Relaxed surfaces of GaNi6O8 (Fm-3m)

Miller indices refer to the conventional cell with roughly a = 8.9 Å. A slab's termination, or an adsorbate's site, needn't be the most stable one. Unless it was free, the lattice is the bulk crystal's, which may come from another functional.

A (111) slab (2 Ga, 12 Ni and 16 O atoms, net moment 2.2 μB), relaxed in RPBE with the first 15 atoms held:
30
Lattice="6.3386 0 0 -3.1693 5.4894 0 0 0 22.8816" pbc="T T F"
O 0 3.66 5.714
O 3.169 1.83 6.063
Ni -1.546 2.767 6.14
Ni 1.546 2.767 6.14
Ni 0 5.445 6.14
O -1.394 2.855 8.017
O 1.394 2.855 8.017
O 0 5.27 8.017
Ni 0 1.83 8.742
Ga 3.169 1.83 8.742
Ni -1.585 4.574 8.742
Ni 1.585 4.574 8.742
O 1.394 0.805 9.466
O 4.944 0.805 9.466
O 3.169 3.879 9.466
O 3.169 1.83 10.906
Ni 1.594 0.92 11.329
Ni 4.745 0.92 11.329
Ni 3.169 3.649 11.329
O 0 0 11.738
O 1.8 1.04 13.187
O 4.538 1.04 13.187
O 3.169 3.41 13.187
Ga 0 0 13.835
Ni -1.574 2.751 13.946
Ni 1.574 2.751 13.946
Ni 0 5.477 13.946
O 0 2.015 14.559
O -1.424 4.482 14.559
O 1.424 4.482 14.559

A (111) slab with OH added as an adsorbate (2 Ga, 1 H, 12 Ni and 17 O atoms, net moment 1.4 μB), relaxed in RPBE with the first 15 atoms held:
32
Lattice="6.3386 0 0 -3.1693 5.4894 0 0 0 22.8816" pbc="T T F"
O 0 2.016 5.819
O -1.424 4.481 5.819
O 1.424 4.481 5.819
Ni -1.573 2.751 6.436
Ni 1.573 2.751 6.436
Ni 0 5.476 6.436
Ga 0 0 6.537
O 1.798 1.038 7.193
O 4.541 1.038 7.193
O 3.169 3.413 7.193
O 0 0 8.639
Ni 1.585 0.915 9.052
Ni 4.754 0.915 9.052
Ni 3.169 3.66 9.052
O 3.169 1.83 9.466
O 1.389 0.807 10.922
O 4.955 0.798 10.929
O 3.165 3.882 10.922
Ga 3.149 1.841 11.536
Ni 0.016 1.814 11.705
Ni -1.6 4.583 11.681
Ni 1.606 4.568 11.705
O -1.43 2.83 12.387
O 0.002 5.311 12.388
O 1.478 2.806 12.5
Ni -1.561 2.754 14.226
Ni 0.002 5.459 14.227
O 3.231 1.791 14.346
Ni 1.559 2.752 14.439
O -0.071 3.697 14.663
O 1.73 2.63 16.231
H 0.956 3.075 16.624

A (111) slab with O2H added as an adsorbate (2 Ga, 1 H, 12 Ni and 18 O atoms, net moment 2.6 μB), relaxed in RPBE with the first 15 atoms held:
33
Lattice="6.3386 0 0 -3.1693 5.4894 0 0 0 22.8816" pbc="T T F"
O 0 2.016 5.819
O -1.424 4.481 5.819
O 1.424 4.481 5.819
Ni -1.573 2.751 6.436
Ni 1.573 2.751 6.436
Ni 0 5.476 6.436
Ga 0 0 6.537
O 1.798 1.038 7.193
O 4.541 1.038 7.193
O 3.169 3.413 7.193
O 0 0 8.639
Ni 1.585 0.915 9.052
Ni 4.754 0.915 9.052
Ni 3.169 3.66 9.052
O 3.169 1.83 9.466
O 1.396 0.806 10.921
O 4.942 0.797 10.914
O 3.161 3.883 10.914
Ni -0.003 1.82 11.648
Ga 3.151 1.813 11.618
Ni -1.589 4.577 11.645
Ni 1.58 4.577 11.642
O -1.401 2.85 12.309
O 1.374 2.88 12.368
O 0.008 5.248 12.382
O 3.141 1.827 13.804
Ni -1.574 2.757 14.129
Ni 1.494 2.654 14.209
Ni -0.178 5.481 14.245
O -0.078 3.593 14.675
O 2.292 0.384 15.905
O 1.834 1.843 16.008
H 0.989 1.695 16.477

A (111) slab (2 Ga, 12 Ni and 16 O atoms, net moment 1.8 μB), relaxed in RPBE with the first 15 atoms held:
30
Lattice="6.3386 0 0 -3.1693 5.4894 0 0 0 22.8816" pbc="T T F"
O 0 2.016 5.819
O -1.424 4.481 5.819
O 1.424 4.481 5.819
Ni -1.573 2.751 6.436
Ni 1.573 2.751 6.436
Ni 0 5.476 6.436
Ga 0 0 6.537
O 1.798 1.038 7.193
O 4.541 1.038 7.193
O 3.169 3.413 7.193
O 0 0 8.639
Ni 1.585 0.915 9.052
Ni 4.754 0.915 9.052
Ni 3.169 3.66 9.052
O 3.169 1.83 9.466
O 1.388 0.802 10.928
O 4.952 0.803 10.928
O 3.17 3.887 10.928
Ga 3.17 1.828 11.514
Ni 0.001 1.806 11.717
Ni -1.606 4.588 11.716
Ni 1.606 4.588 11.716
O -1.453 2.822 12.438
O 1.455 2.821 12.438
O 0 5.342 12.437
Ni -1.562 2.764 14.318
Ni 1.564 2.765 14.319
Ni 0.002 5.472 14.326
O 3.171 1.837 14.508
O 0.001 3.665 14.706
